Relaxed structures from a DFT study of an adatom of F on free-standing monolayer h-BN

They can include metastable forms and reference structures, such as a clean host or a free molecule. Learned potentials proposed many of the starting structures, and made any amorphous part.

A slab (B81FN81, charge +2, net moment 1 μB), relaxed in r2SCAN+rVV10:
163
Lattice="22.4948 0 0 -11.2474 19.4811 0 0 0 16" pbc="T T F"
B 9.999 0.001 6.933
B 12.497 0 6.931
N 9.998 1.443 6.938
N 12.498 1.443 6.935
B 8.749 2.164 6.948
B 11.247 2.165 6.936
B 13.747 2.165 6.943
N 8.748 3.608 6.948
N 11.248 3.608 6.937
N 13.748 3.608 6.942
B 9.999 4.33 6.941
B 12.497 4.329 6.937
B 14.995 4.33 6.947
N 7.499 5.772 6.949
N 9.998 5.772 6.939
N 12.498 5.772 6.935
N 14.997 5.772 6.939
N 17.496 5.772 6.949
B -3.75 6.495 6.945
B 6.25 6.494 6.949
B 8.749 6.493 6.942
B 11.247 6.494 6.936
B 13.748 6.494 6.935
B 16.246 6.493 6.938
N -3.749 7.936 6.928
N -1.25 7.936 6.928
N 1.25 7.936 6.932
N 3.75 7.937 6.937
N 6.249 7.937 6.939
N 8.749 7.937 6.939
N 11.248 7.937 6.937
N 13.747 7.937 6.932
N 16.247 7.936 6.928
B -4.999 8.659 6.924
B -2.5 8.658 6.922
B 0 8.659 6.923
B 2.501 8.659 6.928
B 5 8.658 6.934
B 7.498 8.658 6.938
B 9.999 8.658 6.94
B 12.498 8.657 6.936
B 14.996 8.658 6.929
N -4.999 10.101 6.918
N -2.499 10.101 6.911
N 0 10.1 6.911
N 2.5 10.101 6.917
N 5 10.101 6.927
N 7.499 10.101 6.938
N 9.998 10.101 6.945
N 12.497 10.101 6.942
N 14.997 10.101 6.93
B -6.249 10.821 6.925
B -3.75 10.823 6.913
B -1.249 10.823 6.908
B 1.251 10.822 6.911
B 3.749 10.823 6.92
B 6.25 10.822 6.933
B 8.748 10.821 6.946
B 13.748 10.822 6.941
N -6.249 12.266 6.93
N -3.749 12.266 6.912
N -1.25 12.266 6.905
N 1.25 12.266 6.907
N 3.75 12.266 6.918
N 6.249 12.266 6.937
B -7.498 12.986 6.948
B -4.998 12.987 6.923
B -2.5 12.986 6.909
B 0 12.988 6.905
B 2.501 12.987 6.912
B 4.999 12.986 6.929
N -5 14.431 6.929
N -2.5 14.431 6.912
N 0 14.431 6.907
N 2.501 14.431 6.914
N 5 14.431 6.934
B -3.75 15.152 6.924
B -1.249 15.153 6.911
B 1.25 15.152 6.912
B 3.749 15.152 6.927
N -3.75 16.596 6.932
N -1.249 16.595 6.917
N 1.25 16.595 6.917
N 3.75 16.596 6.933
B -2.498 17.317 6.928
B 0 17.317 6.919
B 2.5 17.317 6.927
N -2.499 18.76 6.937
N 0 18.76 6.926
N 2.5 18.76 6.934
B 5.002 -0.001 7
B 7.499 0.001 6.954
B 14.995 0.001 6.95
B 17.495 -0.001 6.997
N 4.999 1.443 7.011
N 7.498 1.443 6.96
N 14.997 1.443 6.953
N 17.497 1.443 7.004
B 3.747 2.164 7.047
B 6.251 2.166 6.98
B 16.245 2.164 6.972
B 18.747 2.164 7.04
N -1.251 3.61 7.027
N 1.251 3.609 7.032
N 3.749 3.607 7.012
N 6.249 3.607 6.974
N 16.247 3.607 6.964
N 18.747 3.607 7.002
B -2.499 4.331 6.995
B -0.001 4.331 7.012
B 2.502 4.332 7.003
B 5 4.329 6.981
B 7.499 4.33 6.956
B 17.496 4.331 6.971
N -2.5 5.772 6.959
N 0 5.771 6.968
N 2.501 5.772 6.967
N 4.999 5.772 6.96
B -1.251 6.495 6.951
B 1.252 6.494 6.955
B 3.75 6.495 6.955
B 11.247 10.822 6.951
N 8.749 12.266 6.957
N 11.248 12.266 6.968
N 13.747 12.266 6.952
B 7.498 12.986 6.953
B 9.999 12.986 6.977
B 12.498 12.985 6.974
N -7.498 14.429 6.961
N 7.499 14.43 6.966
N 9.998 14.431 7.009
N 12.498 14.431 7.006
B -8.745 15.15 6.996
B -6.249 15.149 6.951
B 6.25 15.15 6.956
B 8.747 15.149 7.001
B 11.247 15.154 7.043
N -8.747 16.593 7.025
N -6.25 16.596 6.967
N 6.25 16.596 6.97
N 8.748 16.593 7.031
B -7.497 17.316 7.009
B -4.996 17.319 6.954
B 4.997 17.317 6.954
B 7.496 17.316 7.013
N -7.496 18.76 7.027
N -4.998 18.76 6.965
N 4.999 18.76 6.963
N 7.496 18.76 7.028
N 2.5 1.443 7.114
N 19.996 1.443 7.112
B -1.242 2.168 7.121
B 1.245 2.167 7.124
N 11.248 16.595 7.112
B -9.993 17.317 7.116
B 9.994 17.32 7.123
B -8.745 19.477 7.118
B 8.749 19.473 7.121
N 0 1.461 7.222
N -9.982 18.751 7.214
N 9.982 18.751 7.222
B 0 0 7.684
F -11.233 19.473 9.095

A slab (B81FN81, charge +2, net moment 3 μB), relaxed in r2SCAN+rVV10:
163
Lattice="22.4948 0 0 -11.2474 19.4811 0 0 0 16" pbc="T T F"
B 7.502 0 6.978
B 9.999 0.001 6.971
B 12.496 0.001 6.972
B 14.994 0 6.981
N 4.998 1.441 7.013
N 7.499 1.443 6.981
N 9.998 1.444 6.974
N 12.497 1.444 6.975
N 14.997 1.443 6.985
N 17.497 1.441 7.019
B 3.75 2.165 7.041
B 6.252 2.164 6.994
B 8.75 2.165 6.978
B 11.248 2.165 6.975
B 13.746 2.165 6.98
B 16.244 2.164 6.999
B 18.745 2.165 7.048
N -1.25 3.614 7.029
N 1.251 3.614 7.024
N 3.747 3.607 7.013
N 6.247 3.607 6.99
N 8.748 3.608 6.979
N 11.248 3.608 6.977
N 13.748 3.608 6.982
N 16.248 3.607 6.996
N 18.748 3.608 7.021
B -2.499 4.335 7.011
B 0 4.335 7.015
B 2.499 4.335 7.005
B 5 4.332 6.994
B 7.5 4.33 6.982
B 9.999 4.33 6.977
B 12.497 4.33 6.979
B 14.995 4.33 6.987
B 17.495 4.332 7.001
N -2.5 5.775 6.988
N 0 5.775 6.987
N 2.5 5.775 6.983
N 4.999 5.772 6.981
N 7.498 5.772 6.978
N 9.998 5.772 6.977
N 12.497 5.772 6.979
N 14.997 5.772 6.983
N 17.496 5.772 6.988
B -3.75 6.496 6.984
B -1.252 6.498 6.982
B 1.252 6.498 6.979
B 3.751 6.496 6.978
B 6.25 6.495 6.977
B 8.749 6.494 6.977
B 11.248 6.494 6.978
B 13.746 6.494 6.98
B 16.246 6.495 6.983
N -3.749 7.937 6.976
N -1.25 7.938 6.972
N 1.25 7.938 6.97
N 3.75 7.937 6.971
N 6.249 7.937 6.973
N 8.749 7.937 6.976
N 11.248 7.937 6.979
N 13.747 7.937 6.979
N 16.246 7.937 6.978
B -5 8.659 6.976
B -2.5 8.66 6.972
B 0 8.66 6.969
B 2.501 8.66 6.969
B 5 8.659 6.971
B 7.499 8.658 6.975
B 9.998 8.658 6.978
B 12.497 8.658 6.98
B 14.996 8.658 6.978
N -4.999 10.101 6.973
N -2.499 10.102 6.969
N 0 10.102 6.967
N 2.5 10.102 6.966
N 4.999 10.101 6.969
N 7.499 10.101 6.974
N 9.998 10.102 6.98
N 12.497 10.102 6.982
N 14.996 10.101 6.978
B -6.249 10.821 6.975
B -3.749 10.823 6.97
B -1.25 10.823 6.967
B 1.251 10.823 6.966
B 3.75 10.823 6.967
B 6.249 10.822 6.971
B 8.748 10.822 6.979
B 11.248 10.821 6.985
B 13.747 10.822 6.982
N -6.248 12.265 6.975
N -3.749 12.266 6.969
N -1.25 12.266 6.966
N 1.25 12.266 6.965
N 3.749 12.266 6.966
N 6.249 12.265 6.972
N 8.748 12.266 6.983
N 11.248 12.268 6.993
N 13.747 12.266 6.986
B -7.496 12.985 6.983
B -4.998 12.986 6.972
B -2.499 12.987 6.967
B 0 12.988 6.965
B 2.5 12.987 6.965
B 4.998 12.986 6.968
B 7.497 12.985 6.979
B 9.996 12.986 6.996
B 12.499 12.985 6.998
N -7.496 14.428 6.987
N -4.998 14.429 6.972
N -2.499 14.431 6.967
N 0 14.431 6.965
N 2.5 14.431 6.965
N 4.998 14.429 6.969
N 7.497 14.429 6.982
N 9.997 14.433 7.014
N 12.498 14.432 7.017
B -8.742 15.149 7.008
B -6.246 15.148 6.981
B 6.246 15.148 6.977
B 8.743 15.15 7.005
B -3.747 15.151 6.969
B -1.249 15.152 6.966
B 1.249 15.152 6.965
B 3.748 15.151 6.967
B 11.248 15.151 7.043
N -8.742 16.591 7.026
N -6.246 16.594 6.986
N -3.748 16.595 6.97
N -1.249 16.595 6.967
N 1.249 16.595 6.966
N 3.748 16.595 6.969
N 6.246 16.594 6.984
N 8.743 16.591 7.022
B -7.492 17.313 7.014
B -4.994 17.316 6.979
B -2.497 17.317 6.969
B 0 17.317 6.968
B 2.498 17.317 6.969
B 4.994 17.316 6.978
B 7.493 17.314 7.011
N -7.491 18.757 7.024
N -4.996 18.759 6.983
N -2.498 18.76 6.972
N 0 18.76 6.969
N 2.499 18.76 6.973
N 4.996 18.759 6.984
N 7.492 18.757 7.025
B -6.243 19.478 7.005
B 6.244 19.478 7.008
N 2.497 1.441 7.098
N 19.998 1.442 7.104
B -1.242 2.174 7.106
B 1.241 2.175 7.102
N 11.248 16.598 7.098
B -9.985 17.317 7.101
B 9.985 17.319 7.099
B -8.742 19.47 7.101
B 8.743 19.469 7.103
N 0 1.467 7.176
N -9.976 18.747 7.172
N 9.977 18.747 7.171
B -0.001 -0.001 7.617
F 11.248 19.472 9.035

A slab (B81FN81, net moment 1 μB), relaxed in r2SCAN+rVV10:
163
Lattice="22.4948 0 0 -11.2474 19.4811 0 0 0 16" pbc="T T F"
B 7.498 0.001 6.924
B 9.998 0.001 6.906
B 12.498 0 6.908
B 14.998 -0.001 6.933
N 7.498 1.444 6.933
N 9.998 1.444 6.912
N 12.498 1.443 6.912
N 14.998 1.443 6.934
B 8.749 2.165 6.923
B 11.249 2.165 6.913
B 13.749 2.164 6.922
N 8.749 3.608 6.926
N 11.248 3.608 6.915
N 13.748 3.607 6.92
N 16.249 3.606 6.945
B 7.498 4.33 6.936
B 9.999 4.329 6.92
B 12.499 4.328 6.916
B 14.999 4.328 6.927
N -2.499 5.772 6.935
N 0 5.773 6.949
N 4.999 5.773 6.944
N 7.499 5.773 6.931
N 9.998 5.772 6.92
N 12.498 5.772 6.915
N 14.998 5.771 6.916
N 17.497 5.771 6.925
B -3.748 6.493 6.92
B -1.25 6.493 6.928
B 1.25 6.493 6.937
B 3.749 6.494 6.939
B 6.249 6.494 6.933
B 8.749 6.494 6.924
B 11.248 6.494 6.917
B 13.748 6.493 6.913
B 16.248 6.492 6.913
N -3.749 7.936 6.9
N -1.25 7.937 6.904
N 1.25 7.937 6.913
N 3.749 7.937 6.921
N 6.249 7.937 6.924
N 8.748 7.937 6.923
N 11.248 7.937 6.918
N 13.747 7.936 6.909
N 16.247 7.936 6.902
B -4.998 8.658 6.896
B -2.499 8.658 6.895
B -0.001 8.658 6.902
B 2.5 8.658 6.911
B 4.999 8.659 6.919
B 7.498 8.659 6.923
B 9.998 8.659 6.923
B 12.498 8.658 6.915
B 14.997 8.658 6.904
N -4.999 10.101 6.889
N -2.5 10.102 6.885
N -0.001 10.102 6.89
N 2.499 10.101 6.901
N 4.999 10.102 6.914
N 7.498 10.102 6.925
N 9.998 10.102 6.93
N 12.497 10.102 6.92
N 14.996 10.101 6.903
B -6.249 10.822 6.896
B -3.75 10.823 6.884
B -1.251 10.823 6.884
B 1.249 10.823 6.892
B 3.749 10.823 6.906
B 6.249 10.824 6.921
B 8.748 10.823 6.933
B 11.247 10.824 6.933
B 13.747 10.823 6.915
N -6.25 12.266 6.898
N -3.75 12.267 6.882
N -1.251 12.267 6.879
N 1.249 12.266 6.888
N 3.748 12.266 6.904
N 6.248 12.266 6.925
N 8.748 12.266 6.947
N 13.746 12.266 6.925
B -7.499 12.988 6.917
B -5 12.988 6.89
B -2.501 12.988 6.88
B -0.001 12.988 6.883
B 2.499 12.988 6.896
B 4.999 12.988 6.917
B 7.498 12.989 6.944
N -7.499 14.43 6.927
N -5.001 14.432 6.894
N -2.502 14.432 6.882
N -0.002 14.431 6.884
N 2.498 14.431 6.898
N 4.998 14.43 6.923
B -6.251 15.151 6.915
B -3.751 15.153 6.891
B -1.251 15.153 6.884
B 1.249 15.152 6.892
B 3.748 15.153 6.913
B 6.248 15.153 6.949
N -6.253 16.598 6.927
N -3.751 16.597 6.898
N -1.251 16.596 6.889
N 1.249 16.595 6.896
N 3.748 16.595 6.918
B -5 17.319 6.919
B -2.5 17.318 6.897
B -0.001 17.317 6.895
B 2.5 17.317 6.909
B 4.999 17.316 6.944
N -4.999 18.761 6.933
N -2.5 18.76 6.906
N 0 18.76 6.901
N 2.5 18.76 6.914
B 4.999 0.002 6.971
N 4.999 1.444 6.986
N 17.498 1.442 6.995
B 3.744 2.164 7.03
B 6.249 2.166 6.957
B 16.25 2.162 6.957
B 18.751 2.16 7.036
N -1.249 3.61 7.011
N 1.251 3.608 7.027
N 3.75 3.609 6.999
N 6.249 3.608 6.954
N 18.748 3.605 6.987
B -2.495 4.327 6.976
B -0.004 4.329 6.999
B 2.5 4.329 6.992
B 4.998 4.329 6.965
B 17.5 4.327 6.951
N 2.5 5.773 6.951
N 11.247 12.266 6.952
B 9.997 12.99 6.967
B 12.496 12.988 6.952
N 7.498 14.431 6.96
N 9.997 14.43 7.005
N 12.496 14.432 6.983
B -8.75 15.152 6.966
B 8.748 15.153 7.001
B 11.245 15.158 7.034
N -8.75 16.594 6.988
N 6.247 16.594 6.965
N 8.746 16.595 7.042
B -7.502 17.318 6.97
B 7.496 17.319 7.017
N -7.499 18.763 6.993
N 4.999 18.759 6.95
N 7.496 18.757 7.031
B 6.253 19.478 6.99
B 2.5 0.005 7.088
N 2.502 1.446 7.1
N 19.999 1.441 7.126
B -1.237 2.162 7.125
B 1.239 2.163 7.129
N 11.247 16.594 7.109
B 9.991 17.333 7.15
B 12.493 17.315 7.087
B 8.76 19.466 7.146
N 0.001 1.46 7.241
N -9.988 18.754 7.183
N 9.982 18.75 7.27
B 0.002 0 7.698
F -11.144 19.46 9.121

A slab (B81FN81, charge +1, net moment 2 μB), relaxed in r2SCAN+rVV10:
163
Lattice="22.4948 0 0 -11.2474 19.4811 0 0 0 16" pbc="T T F"
B 7.499 0 6.932
B 9.998 0 6.925
B 12.497 0 6.933
N 7.498 1.443 6.936
N 9.998 1.443 6.933
N 12.497 1.443 6.944
B 6.249 2.165 6.946
B 8.749 2.165 6.937
B 11.247 2.165 6.943
N 6.248 3.607 6.941
N 8.748 3.607 6.943
B 5 4.329 6.942
B 7.499 4.329 6.941
B 9.998 4.329 6.95
N 0 5.77 6.949
N 2.5 5.771 6.932
N 4.999 5.771 6.929
N 7.498 5.772 6.938
B -1.252 6.494 6.949
B 1.251 6.494 6.934
B 3.75 6.494 6.926
B 6.249 6.494 6.93
B 8.748 6.493 6.945
N -3.75 7.936 6.949
N -1.25 7.935 6.937
N 1.25 7.935 6.925
N 3.749 7.936 6.919
N 6.249 7.936 6.924
N 8.748 7.936 6.942
B -5 8.658 6.948
B -2.501 8.658 6.938
B 0 8.658 6.928
B 2.5 8.658 6.919
B 5 8.658 6.918
B 7.499 8.658 6.932
N -4.999 10.101 6.938
N -2.5 10.1 6.929
N 0 10.1 6.922
N 2.5 10.1 6.915
N 4.999 10.101 6.915
N 7.499 10.101 6.93
B -6.249 10.822 6.944
B -3.75 10.822 6.931
B -1.25 10.822 6.923
B 1.25 10.822 6.917
B 3.75 10.822 6.914
B 6.249 10.822 6.923
B 8.748 10.822 6.945
N -6.249 12.265 6.943
N -3.75 12.265 6.926
N -1.25 12.265 6.918
N 1.25 12.265 6.915
N 3.75 12.266 6.915
N 6.249 12.266 6.926
B -4.999 12.986 6.934
B -2.5 12.987 6.921
B 0 12.987 6.915
B 2.5 12.987 6.915
B 4.999 12.986 6.922
B 7.498 12.986 6.942
N -5 14.43 6.933
N -2.5 14.431 6.919
N 0 14.43 6.913
N 2.501 14.431 6.917
N 5 14.431 6.928
B -6.249 15.15 6.948
B -3.749 15.152 6.925
B -1.25 15.152 6.915
B 1.25 15.152 6.915
B 3.75 15.152 6.925
B 6.249 15.15 6.944
N -3.75 16.595 6.925
N -1.25 16.595 6.914
N 1.25 16.595 6.917
N 3.75 16.596 6.931
B -4.998 17.317 6.938
B -2.499 17.317 6.92
B 0 17.317 6.916
B 2.499 17.317 6.927
B 4.998 17.318 6.949
N -4.999 18.76 6.939
N -2.5 18.76 6.923
N 0 18.76 6.921
N 2.5 18.76 6.936
B 5 0 6.964
B 14.996 0 6.955
B 17.495 0 6.992
N 4.998 1.443 6.966
N 14.997 1.443 6.967
N 17.496 1.443 7.006
B 3.747 2.163 6.997
B 13.746 2.165 6.96
B 16.245 2.165 6.986
B 18.747 2.163 7.036
N -1.251 3.607 7.003
N 1.251 3.607 6.983
N 3.749 3.607 6.961
N 11.247 3.607 6.953
N 13.747 3.607 6.969
N 16.246 3.607 6.987
N 18.746 3.607 7.006
B -2.501 4.33 6.99
B 0 4.329 6.98
B 2.5 4.329 6.956
B 12.497 4.329 6.963
B 14.996 4.329 6.978
B 17.495 4.329 6.989
N -2.5 5.772 6.964
N 9.997 5.772 6.953
N 12.497 5.772 6.967
N 14.996 5.772 6.974
N 17.496 5.771 6.974
B -3.75 6.494 6.963
B 11.247 6.493 6.96
B 13.746 6.493 6.969
B 16.245 6.494 6.969
N 11.247 7.936 6.96
N 13.746 7.936 6.965
N 16.246 7.936 6.958
B 9.998 8.658 6.952
B 12.497 8.657 6.963
B 14.996 8.658 6.959
N 9.998 10.101 6.954
N 12.497 10.101 6.964
N 14.996 10.101 6.953
B 11.247 10.822 6.963
B 13.747 10.822 6.96
N 8.748 12.266 6.951
N 11.247 12.266 6.972
N 13.746 12.266 6.964
B -7.498 12.986 6.956
B 9.998 12.986 6.971
B 12.497 12.986 6.977
N -7.499 14.43 6.959
N 7.499 14.43 6.951
N 9.998 14.431 6.993
N 12.497 14.43 6.997
B -8.748 15.15 6.986
B 8.748 15.15 6.982
B 11.247 15.154 7.027
N -8.749 16.593 7.006
N -6.25 16.595 6.953
N 6.251 16.596 6.958
N 8.749 16.594 7.007
B -7.498 17.316 6.987
B 7.498 17.316 6.995
N -7.498 18.76 6.994
N 4.999 18.76 6.961
N 7.498 18.761 7.013
N 2.5 1.443 7.065
N 19.995 1.443 7.093
B -1.245 2.165 7.093
B 1.245 2.164 7.076
N 11.248 16.594 7.09
B -9.995 17.32 7.097
B 9.995 17.321 7.099
B -8.75 19.476 7.084
B 8.751 19.476 7.103
N 0.001 1.457 7.19
N -9.984 18.752 7.2
N 9.986 18.752 7.207
B 0.002 0.003 7.671
F 0.007 0.016 9.087

A slab (B81FN81, charge +2, net moment 1 μB), relaxed in HSE06:
163
Lattice="22.4557 0 0 -11.2278 19.4472 0 0 0 16" pbc="T T F"
B 9.981 0.001 6.947
B 12.474 0.001 6.94
N 9.98 1.442 6.946
N 12.475 1.441 6.942
B 11.227 2.162 6.941
B 13.721 2.162 6.95
N 8.733 3.603 6.944
N 11.227 3.602 6.938
N 13.722 3.602 6.948
B 7.486 4.323 6.947
B 9.98 4.323 6.937
B 12.474 4.322 6.94
N 4.989 5.763 6.944
N 7.484 5.763 6.934
N 9.98 5.763 6.932
N 12.475 5.762 6.938
B 3.742 6.483 6.94
B 6.238 6.484 6.931
B 8.733 6.483 6.929
B 11.227 6.483 6.933
B 13.721 6.483 6.943
N -3.744 7.923 6.947
N -1.249 7.923 6.94
N 1.247 7.922 6.929
N 3.742 7.923 6.922
N 6.237 7.924 6.919
N 8.732 7.923 6.924
N 11.227 7.923 6.933
N 13.722 7.923 6.942
N 16.217 7.923 6.947
B -4.992 8.644 6.946
B -2.496 8.644 6.94
B -0.001 8.644 6.929
B 2.495 8.644 6.919
B 4.99 8.643 6.916
B 7.484 8.644 6.92
B 9.98 8.643 6.93
B 12.474 8.643 6.94
B 14.969 8.643 6.946
N -4.991 10.083 6.946
N -2.496 10.084 6.934
N -0.001 10.083 6.921
N 2.495 10.084 6.911
N 4.99 10.084 6.91
N 7.484 10.084 6.92
N 9.979 10.084 6.936
N 12.474 10.083 6.948
B -3.744 10.805 6.942
B -1.249 10.805 6.927
B 1.248 10.804 6.914
B 3.742 10.805 6.909
B 6.237 10.804 6.916
B 8.732 10.803 6.932
B 11.227 10.802 6.95
N -3.744 12.245 6.947
N -1.248 12.245 6.928
N 1.247 12.245 6.913
N 3.742 12.245 6.91
N 6.237 12.245 6.921
N 8.732 12.245 6.945
B -2.496 12.965 6.94
B -0.001 12.965 6.922
B 2.495 12.965 6.913
B 4.989 12.964 6.918
B 7.484 12.965 6.94
N -2.497 14.406 6.946
N -0.001 14.406 6.926
N 2.495 14.406 6.918
N 4.99 14.406 6.927
B -1.249 15.126 6.938
B 1.246 15.126 6.924
B 3.741 15.126 6.925
B 6.237 15.124 6.949
N -1.248 16.567 6.943
N 1.247 16.567 6.929
N 3.742 16.567 6.935
B -0.001 17.287 6.937
B 2.493 17.287 6.934
N 0 18.728 6.94
N 2.494 18.728 6.941
B 5.003 0.005 7.017
B 7.49 0.002 6.972
B 14.968 0.001 6.957
B 17.463 0 7.008
N 4.99 1.442 7.012
N 7.485 1.442 6.967
N 14.97 1.441 6.961
N 17.464 1.441 7.019
B 3.747 2.166 7.039
B 6.242 2.165 6.98
B 8.734 2.163 6.952
B 16.215 2.161 6.984
N -1.251 3.605 7.043
N 1.246 3.601 7.034
N 3.742 3.603 7.002
N 6.237 3.603 6.965
N 16.217 3.602 6.977
N 18.712 3.602 7.021
B -2.496 4.324 7.011
B -0.003 4.324 7.019
B 2.494 4.324 6.995
B 4.992 4.324 6.969
B 14.968 4.323 6.957
B 17.464 4.324 6.986
N -2.497 5.763 6.973
N -0.001 5.762 6.972
N 2.494 5.762 6.956
N 14.97 5.762 6.95
N 17.464 5.762 6.965
B -3.745 6.484 6.962
B -1.25 6.485 6.961
B 1.249 6.484 6.951
B 16.216 6.484 6.954
N 14.969 10.083 6.951
B -6.239 10.803 6.953
B 13.722 10.802 6.957
N -6.238 12.243 6.963
N 11.227 12.244 6.968
N 13.721 12.243 6.972
B -4.991 12.964 6.96
B 9.979 12.962 6.971
B 12.474 12.959 6.984
B 14.971 12.96 6.977
N -7.485 14.402 6.994
N -4.992 14.406 6.97
N 7.485 14.407 6.955
N 9.979 14.405 7.003
N 12.474 14.405 7.015
B -6.238 15.121 6.99
B -3.743 15.126 6.962
B 8.73 15.126 6.995
B 11.225 15.12 7.041
B 13.725 15.112 7.02
N -8.732 16.559 7.049
N -6.241 16.568 7.003
N -3.744 16.568 6.968
N 6.237 16.567 6.969
N 8.732 16.568 7.034
B -7.479 17.283 7.037
B -4.987 17.289 6.988
B -2.495 17.288 6.956
B 4.987 17.287 6.957
B 7.482 17.288 7.017
N -7.479 18.73 7.047
N -4.987 18.729 6.991
N -2.494 18.728 6.958
N 4.988 18.728 6.969
N 7.481 18.728 7.041
B 2.53 0.018 7.114
N 2.495 1.441 7.107
N 19.957 1.443 7.142
B -1.244 2.166 7.147
B 1.23 2.165 7.135
B 18.712 2.161 7.061
N 11.227 16.566 7.107
B 12.477 17.247 7.114
B 9.967 17.3 7.135
B 8.73 19.442 7.147
N -9.965 18.718 7.201
N -0.006 1.46 7.252
N 9.96 18.722 7.252
B 22.436 0.011 7.696
F -11.085 19.365 9.091

A slab (B81FN81, charge +1, net moment 2 μB), relaxed in HSE06:
163
Lattice="22.4557 0 0 -11.2278 19.4472 0 0 0 16" pbc="T T F"
B 7.489 0.002 0.024
B 9.982 0.002 0.009
B 12.476 0.002 0.01
B 14.97 0.002 0.027
N 7.486 1.442 0.023
N 9.981 1.442 0.008
N 12.476 1.442 0.01
N 14.972 1.442 0.028
B 6.243 2.164 0.038
B 8.736 2.163 0.013
B 11.229 2.162 0.008
B 13.722 2.163 0.017
B 16.215 2.164 0.045
N 6.239 3.602 0.029
N 8.734 3.602 0.011
N 11.229 3.602 0.007
N 13.724 3.602 0.015
N 16.218 3.602 0.037
B 4.995 4.325 0.037
B 7.489 4.324 0.016
B 9.982 4.323 0.007
B 12.475 4.323 0.009
B 14.969 4.324 0.022
B 17.462 4.324 0.046
N -2.495 5.761 0.042
N 0.001 5.757 0.049
N 2.497 5.76 0.036
N 4.992 5.762 0.022
N 7.487 5.763 0.01
N 9.981 5.763 0.006
N 12.476 5.763 0.008
N 14.971 5.763 0.016
N 17.466 5.762 0.029
B -3.744 6.484 0.03
B -1.25 6.483 0.036
B 1.251 6.483 0.033
B 3.746 6.484 0.023
B 6.241 6.484 0.013
B 8.735 6.484 0.007
B 11.229 6.483 0.007
B 13.723 6.483 0.011
B 16.216 6.484 0.019
N -3.742 7.922 0.017
N -1.247 7.92 0.02
N 1.249 7.92 0.018
N 3.744 7.922 0.012
N 6.239 7.923 0.008
N 8.734 7.923 0.006
N 11.229 7.923 0.008
N 13.723 7.923 0.01
N 16.218 7.923 0.013
B -4.991 8.644 0.013
B -2.496 8.644 0.015
B 0.001 8.643 0.015
B 2.497 8.644 0.012
B 4.993 8.644 0.008
B 7.487 8.643 0.007
B 9.981 8.643 0.009
B 12.476 8.642 0.01
B 14.971 8.643 0.011
N -4.99 10.084 0.01
N -2.495 10.083 0.009
N 0.001 10.082 0.008
N 2.496 10.083 0.006
N 4.992 10.084 0.006
N 7.487 10.084 0.009
N 9.981 10.084 0.014
N 12.476 10.084 0.015
N 14.971 10.084 0.013
B -6.238 10.803 0.013
B -3.742 10.804 0.009
B -1.247 10.804 0.007
B 1.249 10.804 0.006
B 3.744 10.804 0.006
B 6.239 10.803 0.009
B 8.734 10.802 0.016
B 11.229 10.801 0.021
B 13.723 10.802 0.018
N -6.238 12.245 0.017
N -3.743 12.245 0.009
N -1.247 12.245 0.005
N 1.249 12.245 0.004
N 3.745 12.245 0.006
N 6.24 12.245 0.014
N 8.735 12.245 0.026
N 11.229 12.244 0.035
N 13.723 12.245 0.028
B -7.484 12.962 0.029
B -4.99 12.964 0.015
B -2.495 12.965 0.008
B 0.001 12.965 0.005
B 2.497 12.965 0.006
B 4.992 12.964 0.012
B 7.487 12.963 0.026
B 9.981 12.961 0.043
B 12.476 12.96 0.044
N -7.486 14.406 0.042
N -4.992 14.407 0.02
N -2.496 14.407 0.008
N 0.001 14.406 0.004
N 2.498 14.407 0.007
N 4.994 14.407 0.017
N 7.489 14.407 0.039
B -6.238 15.123 0.036
B -3.742 15.126 0.016
B -1.247 15.127 0.007
B 1.249 15.127 0.006
B 3.744 15.127 0.014
B 6.24 15.124 0.034
N -6.242 16.57 0.049
N -3.744 16.569 0.019
N -1.247 16.568 0.007
N 1.249 16.568 0.007
N 3.746 16.569 0.018
N 6.244 16.57 0.049
B -4.987 17.289 0.034
B -2.493 17.288 0.013
B 0.001 17.288 0.007
B 2.496 17.288 0.013
B 4.989 17.29 0.035
N -4.99 18.729 0.038
N -2.495 18.729 0.013
N 0.001 18.728 0.007
N 2.497 18.728 0.015
N 4.992 18.729 0.04
B 4.997 0.004 0.067
B 17.462 0.004 0.073
N 4.991 1.442 0.067
N 17.466 1.442 0.076
B 3.748 2.165 0.099
B 18.711 2.163 0.111
N -1.249 3.598 0.104
N 1.25 3.598 0.1
N 3.744 3.602 0.066
N 18.713 3.602 0.076
B 0 4.324 0.089
B 2.501 4.325 0.066
B 19.956 4.325 0.073
N 9.982 14.405 0.073
N 12.476 14.406 0.073
B 8.734 15.122 0.07
B 11.228 15.121 0.106
B 13.724 15.119 0.072
N -8.736 16.566 0.103
N 8.738 16.568 0.103
B -7.482 17.286 0.089
B 7.485 17.287 0.09
N -7.486 18.731 0.101
N 7.489 18.731 0.105
B 2.506 0.005 0.188
B 19.958 0.001 0.201
N 2.498 1.442 0.167
N 19.959 1.443 0.181
B 1.251 2.167 0.191
B 21.202 2.166 0.197
N 11.229 16.565 0.175
B 9.978 17.286 0.198
B 12.477 17.275 0.192
N 0 1.451 0.326
N -9.97 18.722 0.322
N 9.973 18.723 0.333
B 22.452 0.001 0.824
F 0.025 0.001 2.224
